Relaxed point defects in Ti2NbC2 (C2/c)

Each is one defect in a periodic cell, named by the atoms that it adds and removes. Nearby atoms may have rearranged, and its site needn't be the most stable one. Unless it was free, the lattice is the bulk crystal's, which may come from another functional.

O in place of one C atom (C23Nb12OTi24), relaxed in r2SCAN:
60
Lattice="0 9.2661 0 -6.2787 -4.6331 -5.0724 -3.47 0 10.1289" pbc="T T T"
Ti -6.717 -4.015 -3.787
Nb -6.71 -0.631 -3.806
Ti -6.691 2.329 -3.815
C -3.16 -0.8 -2.53
C -5.782 0.801 -2.546
C -5.831 3.84 -2.538
Ti -7.576 -2.325 -1.272
Ti -4.905 -0.625 -1.273
Nb -7.575 0.647 -1.271
Nb -2.235 0.635 -1.273
Ti -4.891 2.312 -1.29
Ti -7.571 4.001 -1.272
Ti -2.243 4.013 -1.272
Nb -4.905 5.277 -1.271
Ti -2.217 6.939 -1.273
C -6.698 -3.83 0.004
C -6.65 -0.794 -0.012
C -4.022 0.803 0.004
C -3.982 3.837 -0.005
C -1.361 5.435 0.01
C -1.293 8.477 -0.009
Ti -8.445 -3.998 1.256
Ti -5.773 -2.298 1.258
Nb -8.442 -0.633 1.259
Nb -3.097 -0.637 1.26
Ti -5.77 0.638 1.26
Ti -3.101 2.335 1.263
Nb -5.782 3.992 1.265
Ti -3.113 5.268 1.271
C -4.89 -0.8 2.534
C -7.518 0.799 2.519
C -2.166 0.803 2.519
C -7.574 3.837 2.541
C -2.223 3.836 2.541
C -4.868 5.434 2.538
Ti -6.641 -0.627 3.794
Nb -9.311 0.649 3.797
Nb -3.963 0.643 3.792
Ti -6.657 2.299 3.808
Ti -9.304 4.005 3.795
Ti -3.967 4.002 3.803
Nb -6.618 5.252 3.796
Ti -3.967 6.943 3.803
C -8.388 -0.833 5.048
O -8.475 -3.822 5.059
C -5.757 0.796 5.068
C -5.705 3.826 5.055
C -3.091 5.439 5.072
C -3.043 8.47 5.054
Ti -7.477 -2.29 6.336
Nb -4.834 -0.632 6.331
Ti -7.51 0.636 6.318
Ti -4.85 2.333 6.334
Nb -7.486 3.96 6.343
Ti -4.834 5.263 6.333
Ti -2.177 6.967 6.348
C -3.901 0.807 7.6
C -3.956 3.836 7.608
C -6.585 5.445 7.583
Ti -3.05 2.33 8.83

P in place of one C atom (C23Nb12PTi24), relaxed in r2SCAN:
60
Lattice="0 9.2661 0 -6.2787 -4.6331 -5.0724 -3.47 0 10.1289" pbc="T T T"
Nb -6.7 -0.644 -3.813
C -3.147 -0.759 -2.49
C -5.788 0.791 -2.546
C -5.844 3.815 -2.507
Ti -4.905 -0.623 -1.258
Nb -7.574 0.638 -1.279
Ti -4.918 2.301 -1.252
Ti -2.236 4.009 -1.271
Nb -4.91 5.272 -1.263
Nb -2.233 0.663 -1.248
Ti -2.243 6.941 -1.244
C -6.703 -3.838 0.002
C -6.654 -0.805 -0.018
C -4.034 0.8 0.018
C -3.971 3.826 -0.011
C -1.347 5.427 0.012
C -1.328 8.46 0.003
Ti -5.771 -2.311 1.249
Ti -8.435 2.329 1.237
Nb -5.769 3.97 1.238
Nb -3.135 -0.658 1.266
Ti -5.781 0.631 1.262
Ti -3.121 2.321 1.277
Ti -3.096 5.251 1.254
Ti -0.445 6.95 1.276
Ti -0.547 0.582 1.37
C -4.91 -0.809 2.539
C -7.516 0.797 2.512
C -7.561 3.819 2.518
C -2.215 3.824 2.535
C -4.814 5.42 2.492
C -2.224 0.783 2.56
Nb -6.553 5.232 3.729
Ti -6.654 -0.631 3.795
Nb -3.987 0.625 3.802
Ti -6.632 2.294 3.782
Ti -1.312 2.297 3.813
Ti -3.943 3.987 3.79
Ti -3.959 6.927 3.784
Ti -1.311 8.611 3.828
C -8.388 -0.751 5.05
C -5.7 3.826 5.041
P -8.473 -3.746 5.073
C -5.774 0.795 5.066
C -3.091 5.439 5.053
C -3.061 8.458 5.054
Nb -4.841 -0.632 6.333
Ti -2.165 0.632 6.321
Ti -7.507 0.657 6.337
Ti -4.826 2.332 6.299
Nb -2.165 4.007 6.312
Ti -4.833 5.288 6.313
Ti -7.417 -2.215 6.446
Nb -7.444 3.903 6.413
C -3.925 0.813 7.566
C -3.979 3.878 7.564
C -6.572 5.441 7.603
Ti -3.109 2.411 8.707
Nb -3.036 5.303 8.85
Ti -3.096 8.54 8.767

B in place of one C atom (BC23Nb12Ti24), relaxed in r2SCAN:
60
Lattice="0 9.2661 0 -6.2787 -4.6331 -5.0724 -3.47 0 10.1289" pbc="T T T"
Nb -6.706 -0.655 -3.81
C -3.157 -0.789 -2.518
C -5.786 0.793 -2.547
C -5.837 3.832 -2.522
Ti -4.907 -0.632 -1.269
Nb -2.23 0.646 -1.259
Ti -4.915 2.303 -1.262
Ti -2.235 4.001 -1.269
Nb -4.91 5.274 -1.275
Ti -2.241 6.938 -1.26
C -6.701 -3.835 0.002
C -6.655 -0.798 -0.017
C -4.032 0.799 0.005
C -3.981 3.836 -0.015
C -1.355 5.425 0.008
C -1.319 8.466 -0.005
Ti -8.441 2.329 1.249
Ti -8.445 -4 1.262
Ti -5.776 -2.304 1.258
Nb -3.114 -0.647 1.266
Ti -5.777 0.633 1.262
Ti -0.469 0.632 1.294
Ti -3.112 2.328 1.267
Nb -5.772 3.99 1.254
Ti -3.098 5.264 1.26
Ti -0.44 6.961 1.272
C -4.902 -0.799 2.539
C -7.522 0.797 2.516
C -2.192 0.791 2.533
C -7.564 3.835 2.53
C -2.223 3.833 2.537
C -4.843 5.426 2.512
Ti -6.647 -0.639 3.794
Nb -9.311 0.647 3.791
Nb -3.978 0.638 3.797
Ti -6.636 2.307 3.786
Ti -1.306 2.303 3.805
Ti -3.966 3.997 3.793
Nb -6.626 5.279 3.777
Nb -1.301 5.272 3.793
Ti -3.968 6.936 3.793
Ti -1.305 8.63 3.807
C -8.388 -0.791 5.05
C -5.716 3.84 5.048
B -8.435 -3.821 5.073
C -5.768 0.797 5.069
C -3.092 5.434 5.069
C -3.052 8.468 5.056
Nb -4.84 -0.637 6.33
Ti -7.512 0.641 6.326
Ti -4.833 2.33 6.318
Nb -7.498 3.967 6.344
Nb -2.168 3.996 6.326
Ti -4.842 5.27 6.323
Ti -7.485 -2.28 6.356
C -3.921 0.804 7.576
C -3.965 3.846 7.593
C -6.581 5.43 7.591
Ti -3.054 2.329 8.82
Ti -3.054 8.594 8.836

N in place of one C atom (C23NNb12Ti24), relaxed in r2SCAN:
60
Lattice="0 9.2661 0 -6.2787 -4.6331 -5.0724 -3.47 0 10.1289" pbc="T T T"
Ti -6.7 -4.008 -3.81
Ti -6.702 2.328 -3.813
C -3.165 -0.805 -2.534
C -5.787 0.8 -2.548
C -5.833 3.835 -2.537
Ti -7.578 -2.328 -1.276
Ti -4.909 -0.63 -1.274
Nb -2.24 0.634 -1.275
Ti -4.901 2.307 -1.282
Ti -7.577 4.002 -1.277
Ti -2.241 4.004 -1.269
Nb -4.909 5.272 -1.271
Ti -2.231 6.936 -1.274
C -6.701 -3.833 0.002
C -6.654 -0.799 -0.014
C -4.028 0.799 0.003
C -3.986 3.834 -0.009
C -1.362 5.434 0.007
C -1.304 8.47 -0.011
Ti -5.776 -2.303 1.26
Nb -3.099 -0.636 1.261
Ti -5.775 0.633 1.259
Ti -3.103 2.331 1.262
Nb -5.782 3.994 1.265
Nb -0.437 3.999 1.267
Ti -3.112 5.266 1.268
C -4.894 -0.8 2.533
C -7.523 0.799 2.518
C -2.172 0.803 2.517
C -7.574 3.834 2.537
C -2.228 3.834 2.54
C -4.863 5.435 2.529
Ti -9.313 -2.331 3.794
Ti -6.643 -0.629 3.792
Nb -3.968 0.64 3.794
Ti -6.654 2.301 3.801
Ti -9.304 4.022 3.804
Ti -3.976 4.002 3.799
Nb -6.644 5.261 3.802
Nb -1.301 5.274 3.801
Ti -3.974 6.939 3.798
C -8.392 -0.814 5.049
N -8.453 -3.83 5.059
C -5.763 0.797 5.067
C -5.716 3.828 5.055
C -3.095 5.433 5.072
C -3.046 8.467 5.054
Ti -7.513 -2.313 6.313
Nb -4.839 -0.639 6.327
Ti -7.512 0.627 6.322
Ti -2.171 0.631 6.327
Ti -4.848 2.329 6.333
Nb -7.51 3.997 6.322
Nb -2.169 3.995 6.332
Ti -4.839 5.262 6.331
Ti -2.176 6.963 6.34
C -3.909 0.799 7.596
C -3.959 3.829 7.609
C -6.588 5.436 7.582
Nb -3.038 5.271 8.864

Cl in place of one C atom (C23ClNb12Ti24), relaxed in r2SCAN:
60
Lattice="0 9.2661 0 -6.2787 -4.6331 -5.0724 -3.47 0 10.1289" pbc="T T T"
Nb -6.7 -0.627 -3.812
C -3.145 -0.759 -2.493
C -5.783 0.795 -2.543
C -5.841 3.823 -2.513
Ti -4.902 -0.617 -1.261
Nb -7.571 0.644 -1.275
Nb -2.229 0.662 -1.251
Ti -4.91 2.305 -1.261
Ti -2.242 4.018 -1.279
Nb -4.908 5.274 -1.267
Ti -7.584 3.982 -1.243
Ti -2.229 6.943 -1.249
C -6.701 -3.831 0.003
C -6.65 -0.799 -0.015
C -4.028 0.803 0.017
C -3.97 3.83 -0.007
C -1.352 5.431 0.01
C -1.312 8.471 0.002
Ti -5.77 -2.304 1.25
Nb -8.439 -0.62 1.245
Nb -5.771 3.975 1.242
Ti -8.441 -3.999 1.252
Nb -3.127 -0.656 1.264
Ti -5.774 0.635 1.261
Ti -8.436 2.333 1.25
Ti -3.119 2.327 1.277
Ti -3.102 5.256 1.258
Ti -0.44 6.953 1.279
Ti -0.552 0.584 1.381
C -4.904 -0.809 2.539
C -7.512 0.801 2.511
C -7.563 3.824 2.525
C -2.211 3.828 2.535
C -4.824 5.421 2.505
C -2.214 0.789 2.558
Nb -6.534 5.228 3.728
Ti -6.649 -0.62 3.795
Nb -3.978 0.63 3.8
Nb -9.311 0.684 3.784
Ti -6.629 2.292 3.785
Ti -1.311 2.303 3.816
Ti -3.939 3.99 3.795
Ti -3.954 6.934 3.79
C -8.388 -0.791 5.045
C -5.69 3.824 5.044
Cl -8.48 -3.762 5.081
C -5.764 0.794 5.068
C -3.087 5.445 5.057
C -3.056 8.462 5.056
Nb -4.833 -0.624 6.34
Ti -7.506 0.666 6.33
Ti -4.824 2.333 6.303
Ti -4.834 5.284 6.315
Ti -7.395 -2.201 6.437
Nb -7.427 3.842 6.428
C -3.909 0.82 7.586
C -3.973 3.883 7.57
C -6.578 5.45 7.592
Ti -3.097 2.429 8.699
Ti -3.087 8.516 8.77

S in place of one C atom (C23Nb12STi24), relaxed in r2SCAN:
60
Lattice="0 9.2661 0 -6.2787 -4.6331 -5.0724 -3.47 0 10.1289" pbc="T T T"
Nb -6.704 -0.631 -3.811
C -3.152 -0.765 -2.498
C -5.788 0.795 -2.544
C -5.843 3.818 -2.511
Ti -4.906 -0.622 -1.262
Nb -7.576 0.64 -1.276
Nb -2.237 0.658 -1.255
Ti -4.913 2.301 -1.258
Ti -2.238 4.011 -1.271
Nb -4.91 5.271 -1.262
Ti -2.238 6.94 -1.252
Ti -7.587 3.981 -1.248
C -6.703 -3.836 0.002
C -6.654 -0.804 -0.017
C -4.033 0.8 0.016
C -3.971 3.826 -0.008
C -1.352 5.431 0.01
C -1.323 8.463 -0.001
Ti -5.772 -2.309 1.249
Ti -8.441 2.329 1.245
Nb -5.772 3.972 1.242
Nb -3.13 -0.656 1.264
Ti -5.779 0.631 1.26
Ti -3.117 2.323 1.274
Ti -3.102 5.253 1.258
Ti -0.443 6.951 1.276
Ti -0.538 0.581 1.364
C -4.908 -0.81 2.537
C -7.517 0.798 2.511
C -7.566 3.821 2.52
C -2.216 3.825 2.536
C -4.823 5.421 2.499
C -2.215 0.787 2.554
Nb -6.553 5.227 3.734
Ti -6.652 -0.623 3.793
Nb -3.982 0.627 3.799
Ti -6.634 2.292 3.784
Ti -1.309 2.299 3.811
Ti -3.945 3.988 3.792
Ti -3.96 6.929 3.787
C -8.391 -0.765 5.048
C -5.698 3.822 5.043
S -8.472 -3.762 5.074
C -5.771 0.795 5.065
C -3.092 5.44 5.056
C -3.06 8.459 5.053
Nb -4.841 -0.631 6.332
Ti -2.167 0.632 6.318
Ti -7.508 0.656 6.333
Ti -4.831 2.331 6.306
Nb -2.165 4.007 6.316
Ti -4.833 5.283 6.316
Ti -7.423 -2.22 6.431
Nb -7.441 3.889 6.415
C -3.92 0.814 7.575
C -3.976 3.873 7.571
C -6.576 5.443 7.599
Ti -3.106 2.409 8.72
Ti -3.091 8.545 8.773
Nb -3.038 5.305 8.851

H in place of one C atom (C23HNb12Ti24), relaxed in r2SCAN:
60
Lattice="0 9.2661 0 -6.2787 -4.6331 -5.0724 -3.47 0 10.1289" pbc="T T T"
Nb -6.7 -0.664 -3.812
Ti -6.702 2.332 -3.805
C -3.153 -0.787 -2.518
C -5.781 0.792 -2.548
C -5.838 3.846 -2.534
Ti -4.899 -0.62 -1.269
Nb -2.206 0.645 -1.257
Ti -4.905 2.318 -1.283
Ti -7.574 4.004 -1.264
Ti -2.252 4.019 -1.281
Nb -4.91 5.29 -1.297
Ti -2.218 6.941 -1.259
C -6.699 -3.821 0.003
C -6.653 -0.783 -0.016
C -4.021 0.81 -0.002
C -3.987 3.851 -0.006
C -1.361 5.417 0.012
C -1.289 8.488 0
Ti -8.445 -3.991 1.273
Ti -5.779 -2.289 1.255
Nb -3.103 -0.639 1.261
Ti -5.77 0.646 1.262
Ti -0.466 0.644 1.31
Ti -8.444 2.336 1.265
Ti -3.119 2.341 1.263
Nb -5.784 4.004 1.26
Ti -3.107 5.274 1.27
C -4.895 -0.796 2.536
C -7.517 0.796 2.515
C -2.171 0.798 2.52
C -7.57 3.845 2.541
C -2.226 3.838 2.538
C -4.879 5.436 2.54
Ti -6.647 -0.644 3.795
Nb -3.968 0.647 3.794
Nb -9.302 0.665 3.81
Ti -6.641 2.305 3.794
Ti -1.31 2.316 3.814
Ti -3.977 4.011 3.801
Nb -6.636 5.283 3.799
Nb -1.299 5.285 3.792
Ti -3.968 6.948 3.807
C -8.386 -0.869 5.047
C -5.757 0.79 5.066
C -5.712 3.84 5.051
H -8.381 5.3 5.092
C -3.095 5.449 5.074
C -3.047 8.477 5.054
Nb -4.823 -0.623 6.349
Ti -7.515 0.65 6.311
Ti -4.844 2.337 6.312
Nb -7.487 3.906 6.35
Nb -2.167 4.008 6.327
Ti -4.848 5.267 6.331
Ti -7.432 -2.264 6.363
C -3.904 0.824 7.592
C -3.96 3.846 7.601
C -6.579 5.449 7.588
Ti -3.058 2.359 8.764
Ti -3.043 8.518 8.835

Si in place of one C atom (C23Nb12SiTi24), relaxed in r2SCAN:
60
Lattice="0 9.2661 0 -6.2787 -4.6331 -5.0724 -3.47 0 10.1289" pbc="T T T"
Nb -6.69 -0.679 -3.82
C -3.134 -0.747 -2.472
C -5.786 0.779 -2.546
C -5.846 3.811 -2.502
Ti -4.899 -0.622 -1.252
Nb -7.573 0.634 -1.29
Ti -4.918 2.299 -1.25
Ti -2.235 4.008 -1.273
Nb -4.912 5.273 -1.271
Nb -2.213 0.671 -1.232
Ti -2.238 6.941 -1.231
C -6.702 -3.841 0.002
C -6.654 -0.804 -0.021
C -4.033 0.799 0.018
C -3.972 3.827 -0.016
C -1.343 5.413 0.014
C -1.326 8.456 0.012
Ti -5.771 -2.311 1.247
Ti -8.431 2.33 1.232
Nb -5.765 3.968 1.235
Ti -8.44 -3.999 1.255
Nb -3.141 -0.667 1.27
Ti -5.781 0.631 1.265
Ti -3.13 2.318 1.283
Ti -3.087 5.248 1.252
Ti -0.441 6.945 1.277
Ti -0.576 0.582 1.397
C -4.917 -0.81 2.541
C -7.517 0.794 2.509
C -7.558 3.821 2.517
C -2.212 3.82 2.532
C -4.812 5.416 2.486
C -2.236 0.774 2.572
Nb -6.546 5.243 3.719
Ti -6.658 -0.647 3.798
Nb -3.996 0.624 3.803
Nb -9.309 0.667 3.782
Ti -6.632 2.297 3.78
Ti -1.319 2.296 3.821
Ti -3.942 3.985 3.786
Ti -3.957 6.926 3.781
Ti -1.316 8.605 3.836
C -8.382 -0.756 5.05
C -5.704 3.833 5.035
Si -8.492 -3.695 5.082
C -5.778 0.792 5.067
C -3.09 5.442 5.05
C -3.064 8.459 5.057
Nb -4.836 -0.627 6.338
Ti -7.509 0.657 6.336
Ti -4.83 2.336 6.286
Nb -2.166 4.012 6.304
Ti -4.841 5.296 6.303
Nb -7.446 3.901 6.41
Ti -7.383 -2.197 6.478
C -3.988 3.893 7.546
C -3.929 0.819 7.554
C -6.566 5.441 7.611
Ti -3.116 2.431 8.655
Ti -3.096 8.516 8.76

F in place of one C atom (C23FNb12Ti24), relaxed in r2SCAN:
60
Lattice="0 9.2661 0 -6.2787 -4.6331 -5.0724 -3.47 0 10.1289" pbc="T T T"
Nb -6.705 -0.642 -3.814
Ti -6.706 2.327 -3.809
C -3.154 -0.786 -2.512
C -5.787 0.791 -2.547
C -5.839 3.848 -2.546
Ti -4.905 -0.619 -1.268
Nb -2.227 0.646 -1.263
Nb -7.578 0.65 -1.277
Ti -4.904 2.311 -1.281
Ti -7.579 3.993 -1.258
Ti -2.26 4.018 -1.292
Nb -4.912 5.28 -1.283
Ti -2.219 6.938 -1.26
C -6.704 -3.827 0
C -6.655 -0.793 -0.016
C -4.028 0.805 0.005
C -3.982 3.836 -0.006
C -1.364 5.421 0.009
C -1.291 8.486 -0.003
Ti -5.779 -2.297 1.25
Nb -5.787 3.982 1.248
Ti -8.447 -3.998 1.263
Nb -3.114 -0.648 1.258
Ti -5.774 0.641 1.261
Ti -0.506 0.617 1.333
Ti -3.115 2.333 1.263
Ti -3.116 5.264 1.263
C -4.899 -0.806 2.535
C -7.519 0.793 2.514
C -2.186 0.793 2.531
C -7.574 3.84 2.545
C -2.222 3.836 2.535
C -4.868 5.421 2.533
Ti -6.651 -0.638 3.795
Nb -3.972 0.641 3.793
Nb -9.31 0.674 3.8
Ti -6.652 2.296 3.797
Ti -1.308 2.309 3.809
Ti -3.957 3.995 3.801
Nb -6.573 5.248 3.758
Ti -3.964 6.942 3.803
C -8.393 -0.87 5.043
C -5.71 3.836 5.047
F -8.51 -3.806 5.069
C -5.76 0.785 5.067
C -3.093 5.445 5.066
C -3.052 8.468 5.052
Nb -4.83 -0.625 6.343
Ti -7.517 0.661 6.311
Ti -4.839 2.329 6.312
Nb -2.167 4.007 6.324
Ti -4.844 5.264 6.326
Ti -2.172 6.967 6.339
Ti -7.417 -2.227 6.398
Nb -7.442 3.81 6.413
C -3.9 0.819 7.605
C -3.967 3.854 7.59
C -6.6 5.451 7.568
Ti -3.085 2.389 8.748
Ti -3.066 8.515 8.809

Se in place of one C atom (C23Nb12SeTi24), relaxed in r2SCAN:
60
Lattice="0 9.2661 0 -6.2787 -4.6331 -5.0724 -3.47 0 10.1289" pbc="T T T"
Nb -6.697 -0.631 -3.815
C -3.141 -0.742 -2.475
C -5.788 0.79 -2.545
C -5.847 3.812 -2.503
Ti -4.904 -0.618 -1.255
Nb -7.572 0.639 -1.279
Ti -2.238 4.01 -1.276
Nb -4.911 5.268 -1.261
Nb -2.231 0.674 -1.243
Ti -4.923 2.298 -1.244
Ti -2.244 6.941 -1.235
C -6.704 -3.837 0.001
C -6.654 -0.807 -0.019
C -4.035 0.801 0.024
C -3.965 3.822 -0.008
C -1.346 5.427 0.01
C -1.326 8.465 0.007
Ti -5.773 -2.312 1.247
Ti -8.429 2.328 1.231
Nb -5.769 3.962 1.231
Ti -3.097 5.246 1.25
Nb -3.145 -0.663 1.266
Ti -5.782 0.631 1.26
Ti -3.127 2.319 1.284
Ti -0.454 6.948 1.285
Ti -0.588 0.563 1.41
C -4.916 -0.815 2.54
C -7.514 0.798 2.508
C -7.562 3.817 2.517
C -2.21 3.821 2.532
C -4.804 5.415 2.484
C -2.242 0.781 2.575
Nb -6.515 5.213 3.704
Ti -6.658 -0.62 3.794
Nb -3.992 0.62 3.805
Ti -6.625 2.291 3.776
Ti -1.318 2.295 3.818
Ti -3.932 3.984 3.788
Ti -3.955 6.925 3.78
Ti -1.316 8.604 3.839
C -8.39 -0.751 5.045
C -5.694 3.824 5.037
C -3.092 5.444 5.046
Se -8.49 -3.724 5.084
C -5.777 0.793 5.066
C -3.067 8.454 5.053
Nb -4.841 -0.629 6.338
Ti -2.166 0.629 6.317
Ti -7.506 0.669 6.339
Ti -4.819 2.331 6.285
Nb -2.164 4.014 6.305
Ti -4.834 5.296 6.306
Ti -7.373 -2.185 6.485
Nb -7.413 3.838 6.452
C -3.986 3.898 7.549
C -3.921 0.819 7.57
C -6.573 5.445 7.603
Ti -3.119 2.449 8.642
Ti -3.112 8.498 8.738
Nb -3.038 5.32 8.844
